Relaxed surfaces of In2P3N7 (P-421m)

Miller indices refer to the conventional cell with roughly a = 7.3 Å, c = 4.9 Å. A slab's termination, or an adsorbate's site, needn't be the most stable one. Unless it was free, the lattice is the bulk crystal's, which may come from another functional.

A (101) slab (12 In, 42 N and 18 P atoms), relaxed in r2SCAN:
72
Lattice="7.2953 0 0 0 8.7851 0 0 0 26.7806" pbc="T T F"
N 6.201 5.824 7.076
N 3.677 5.135 7.533
P 4.803 6.189 7.685
N 1.163 4.57 8.011
In 1.028 2.381 8.227
P 7.276 5.702 8.295
N 4.491 7.538 8.441
N 6.258 2.25 8.613
P 2.677 4.629 8.669
N 0.537 7.155 8.654
N 2.972 2.98 8.909
In 6.306 8.723 9.054
In 2.431 7.674 9.549
N 6.362 4.976 9.552
N 1.189 0.775 9.783
P 6.197 3.346 9.806
N 2.721 5.439 10.083
N 4.209 0.901 10.217
P 3.628 2.401 10.317
N 4.846 3.369 10.766
N 0.102 3.017 10.948
P 1.099 1.687 11.092
In 4.73 5.607 11.105
N 6.133 8.255 11.207
N 2.498 2.454 11.514
P 4.682 0.186 11.614
N 3.722 7.637 11.693
In 1.212 4.783 11.809
N 1.181 7.14 11.987
P 7.294 8.204 12.347
N 0.628 0.931 12.494
N 6.27 5.187 12.646
P 2.611 7.224 12.823
N 4.707 1.064 12.965
N 2.977 5.596 13.011
In 6.197 2.804 13.081
In 2.55 1.743 13.699
N 1.059 3.483 13.816
N 6.625 7.737 13.77
P 6.259 6.109 13.958
N 2.623 8.146 14.135
N 4.275 3.616 14.287
P 3.647 5.129 14.434
N 4.828 6.193 14.794
In 4.86 8.55 14.971
N 0.074 5.695 15.087
P 1.034 4.362 15.166
N 6.146 2.093 15.266
N 2.486 5.077 15.573
P 4.746 2.861 15.688
In 1.083 7.726 15.676
N 3.749 1.531 15.832
N 1.198 1.179 16.015
P 7.276 2.146 16.464
N 0.562 3.647 16.564
N 6.369 7.894 16.698
P 2.55 1.202 16.974
N 4.836 3.772 16.998
In 6.079 5.658 17.232
N 2.714 8.357 17.229
In 2.658 4.61 17.726
N 6.62 1.568 17.871
N 4.185 6.178 18.126
P 6.324 8.704 18.111
N 2.61 2.297 18.168
N 0.843 5.794 18.339
P 3.628 7.631 18.485
In 4.675 2.167 18.554
N 4.81 8.762 18.769
P 1.156 7.144 19.096
N 0.029 8.198 19.248
N 2.553 7.509 19.705

A (102) slab (20 In, 70 N and 30 P atoms), relaxed in r2SCAN:
120
Lattice="7.2953 0 0 0 15.3897 0 0 0 27.6818" pbc="T T F"
N 6.197 2.406 7.574
In 1.014 14.246 7.642
N 3.691 1.606 7.79
N 6.212 14.222 7.973
N 1.17 0.985 8.086
In 6.211 12.043 8.221
P 4.8 2.578 8.262
N 2.965 14.552 8.448
N 1.013 12.24 8.555
P 2.68 0.812 8.736
P 7.291 1.984 8.704
N 4.288 12.166 9.097
N 0.559 3.289 9.42
N 4.473 3.632 9.385
P 6.185 14.758 9.502
P 3.626 13.574 9.61
N 6.087 10.433 9.66
N 6.416 0.967 9.78
In 1.073 6.91 10.05
N 3.571 9.845 10.087
P 1.049 12.63 10.119
N 1.145 9.072 10.197
N 2.702 1.164 10.323
In 6.27 4.559 10.316
P 4.617 10.972 10.289
N 4.797 14.439 10.337
In 2.435 3.432 10.497
N 6.294 6.801 10.452
N 0.056 13.97 10.467
P 7.246 10.025 10.745
N 2.484 13.171 10.701
N 2.948 7.422 10.916
P 2.616 9.064 11.04
N 0.607 11.476 11.236
N 1.242 5.107 11.278
In 4.685 1.019 11.418
N 4.235 5.189 11.735
In 1.156 0.057 11.794
N 4.721 11.551 11.804
P 6.243 7.554 11.884
N 6.546 9.195 11.968
P 3.641 6.619 12.17
N 6.172 3.582 12.283
In 6.233 13.075 12.406
N 3.769 2.805 12.545
N 2.567 9.546 12.598
In 2.519 11.829 12.648
N 6.292 0.23 12.689
N 1.206 2.226 12.652
N 4.841 7.529 12.749
P 1.133 5.67 12.765
P 4.712 4.124 12.867
N 0.037 6.893 12.972
N 3.016 0.452 13.128
P 0.053 3.174 13.327
N 1.07 13.562 13.27
N 2.51 6.397 13.359
P 2.639 2.066 13.472
In 4.91 9.718 13.459
N 4.404 13.624 13.783
N 0.756 4.534 13.899
P 6.287 0.703 14.21
In 1.263 8.44 14.222
N 6.158 11.761 14.323
N 4.717 4.596 14.412
P 3.7 14.984 14.355
N 6.663 2.317 14.554
N 3.685 11.265 14.71
P 1.064 14.034 14.815
N 1.193 10.63 14.933
P 4.781 12.488 14.917
N 4.853 0.543 15.03
N 2.645 2.539 14.993
In 6.167 6.33 15.034
N 6.215 8.613 15.084
N 0.121 15.353 15.137
In 2.586 5.083 15.276
N 2.525 14.576 15.399
P 7.288 11.539 15.512
N 2.899 8.963 15.714
P 2.596 10.604 15.798
In 4.804 2.711 15.888
N 1.073 6.607 15.878
N 0.587 12.969 15.946
In 1.037 1.75 16.264
N 4.255 6.682 16.446
N 4.889 13.051 16.404
P 6.264 9.095 16.642
N 6.596 10.736 16.766
P 3.598 8.133 16.937
N 6.132 4.987 16.981
N 3.703 4.188 17.215
N 2.646 11.357 17.23
In 6.082 14.726 17.184
N 1.15 3.719 17.344
N 6.349 1.604 17.358
P 0.969 7.186 17.392
In 2.622 13.599 17.366
N 4.793 9.086 17.485
P 4.697 5.528 17.562
N 7.218 8.313 17.595
In 4.72 11.248 17.631
N 2.768 1.802 17.902
N 2.439 7.725 18.022
P 7.274 4.584 18.071
P 2.538 3.4 18.18
N 0.826 14.526 18.297
N 4.207 14.869 18.262
N 0.641 5.992 18.585
P 6.328 1.957 18.946
P 3.643 0.784 18.977
N 4.66 5.918 19.127
N 6.613 3.606 19.234
P 1.152 0.191 19.419
In 2.564 6.115 19.461
N 4.818 1.784 19.596
N 2.565 3.936 19.708
N 0.043 1.162 19.892
In 4.662 3.912 20.04
N 2.55 0.362 20.107

A (201) slab (16 In, 56 N and 24 P atoms), relaxed in r2SCAN:
96
Lattice="7.2953 0 0 0 12.2085 0 0 0 26.53" pbc="T T F"
N 6.442 1.097 7.149
N 7.004 3.906 7.624
N 6.066 7.564 7.671
P 6.392 2.411 7.986
P 4.643 8.221 8.07
In 5.435 5.282 8.158
In 6.702 11.503 8.239
N 4.266 9.695 8.3
N 4.701 2.988 8.37
N 3.746 6.929 8.401
N 0.397 9.56 8.507
N 1.064 6.897 8.821
P 7.214 8.075 8.785
N 1.377 12.164 8.958
P 3.769 1.948 9.072
In 2.315 10.261 9.275
N 4.313 0.517 9.362
In 0.969 4.398 9.438
N 7.034 2.159 9.548
P 2.505 7.031 9.541
N 2.339 2.41 9.621
P 1.084 1.237 9.796
N 6.213 5.091 10.173
N 2.757 5.566 10.284
N 6.343 7.9 10.257
N 2.621 8.334 10.519
N 6.248 11.577 10.673
P 4.775 0.08 10.861
P 6.141 6.445 11.009
N 3.808 11.03 11.321
In 6.176 3.002 11.418
N 0.904 1.017 11.45
In 4.678 8.947 11.463
P 3.514 5.584 11.747
N 0.972 3.865 11.849
N 4.714 6.688 11.824
N 1.253 10.628 11.801
P 0.115 11.812 11.786
N 4.666 1.343 11.873
N 4.134 4.12 12.17
N 7.266 6.425 12.226
In 2.515 2.218 12.341
In 1.157 8.41 12.372
P 2.689 10.996 12.55
P 0.954 5.183 12.744
N 2.396 5.978 12.875
N 6.313 9.11 12.999
N 3.087 9.499 13.234
N 6.734 11.869 13.296
N 2.665 0.049 13.531
N 6.044 3.182 13.655
P 4.602 3.976 13.786
P 6.337 10.372 13.98
In 4.805 0.75 14.158
In 6.162 6.941 14.189
N 3.618 2.734 14.304
N 0.486 5.04 14.36
N 1.066 2.471 14.706
N 4.62 5.295 14.681
N 1.019 7.816 14.657
P 3.763 9.556 14.744
N 4.901 10.74 14.729
P 7.162 3.576 14.783
In 1.03 0.212 15.067
In 2.529 6.157 15.112
N 4.552 8.142 15.08
N 0.16 10.338 15.209
P 2.494 2.714 15.521
P 1.127 9.079 15.669
N 2.601 9.791 15.857
N 6.269 0.826 16.011
N 6.405 3.593 16.246
N 2.695 1.259 16.273
N 2.566 4.069 16.357
P 4.732 7.922 16.734
N 5.986 6.75 16.909
P 6.153 2.128 16.989
N 3.387 7.001 16.982
In 4.616 4.762 17.092
N 0.665 8.642 17.168
In 5.963 11.107 17.255
P 0.121 7.211 17.458
N 5.024 9.204 17.572
P 3.566 1.084 17.745
N 4.712 2.262 17.709
N 4.045 11.808 18.023
N 0.099 2.231 18.129
N 1.053 6.171 18.16
N 0.619 11.673 18.23
In 3.054 9.865 18.291
In 1.787 3.877 18.372
P 0.995 0.938 18.46
P 2.744 6.749 18.544
N 2.419 1.596 18.859
N 3.357 5.254 18.906
N 2.794 8.062 19.381

A (001) slab (12 In, 42 N and 18 P atoms), relaxed in r2SCAN:
72
Lattice="7.2953 0 0 0 7.2953 0 0 0 28.8574" pbc="T T F"
In 2.578 1.069 7.669
In 4.717 6.226 7.669
N 4.697 1.049 8.067
N 2.599 6.246 8.067
N 0.683 1.174 8.61
N 2.474 2.965 8.61
N 4.822 4.33 8.61
N 6.613 6.121 8.61
N 0 3.648 8.737
P 1.001 2.647 9.362
P 6.294 4.649 9.362
P 0 0 9.5
P 3.648 3.648 9.5
P 4.725 1.077 9.689
P 2.571 6.218 9.689
N 3.648 0 10.388
N 6.143 0.687 10.424
N 4.335 2.495 10.424
N 2.96 4.8 10.424
N 1.152 6.608 10.424
N 1.07 2.578 10.981
N 6.225 4.717 10.981
In 6.152 2.504 11.889
In 1.143 4.791 11.889
In 2.481 1.166 12.07
In 4.814 6.129 12.07
N 4.71 1.063 12.969
N 2.585 6.233 12.969
N 0.673 1.167 13.512
N 2.481 2.975 13.512
N 4.814 4.32 13.512
N 6.623 6.129 13.512
N 0 3.648 13.608
P 1.064 2.584 14.284
P 6.232 4.711 14.284
P 0 0 14.429
P 3.648 3.648 14.429
P 4.711 1.064 14.573
P 2.584 6.232 14.573
N 3.648 0 15.25
N 6.129 0.673 15.345
N 4.32 2.481 15.345
N 2.975 4.814 15.345
N 1.167 6.623 15.345
N 1.063 2.585 15.889
N 6.233 4.71 15.889
In 6.129 2.481 16.787
In 1.166 4.814 16.787
In 2.504 1.143 16.968
In 4.791 6.152 16.968
N 4.717 1.07 17.876
N 2.578 6.225 17.876
N 0.687 1.152 18.433
N 2.495 2.96 18.433
N 4.8 4.335 18.433
N 6.608 6.143 18.433
N 0 3.648 18.469
P 1.077 2.571 19.169
P 6.218 4.725 19.169
P 0 0 19.357
P 3.648 3.648 19.357
P 4.649 1.001 19.495
P 2.647 6.294 19.495
N 3.648 0 20.12
N 6.121 0.683 20.247
N 4.33 2.474 20.247
N 2.965 4.822 20.247
N 1.174 6.613 20.247
N 1.049 2.599 20.79
N 6.246 4.697 20.79
In 6.226 2.578 21.188
In 1.069 4.717 21.188
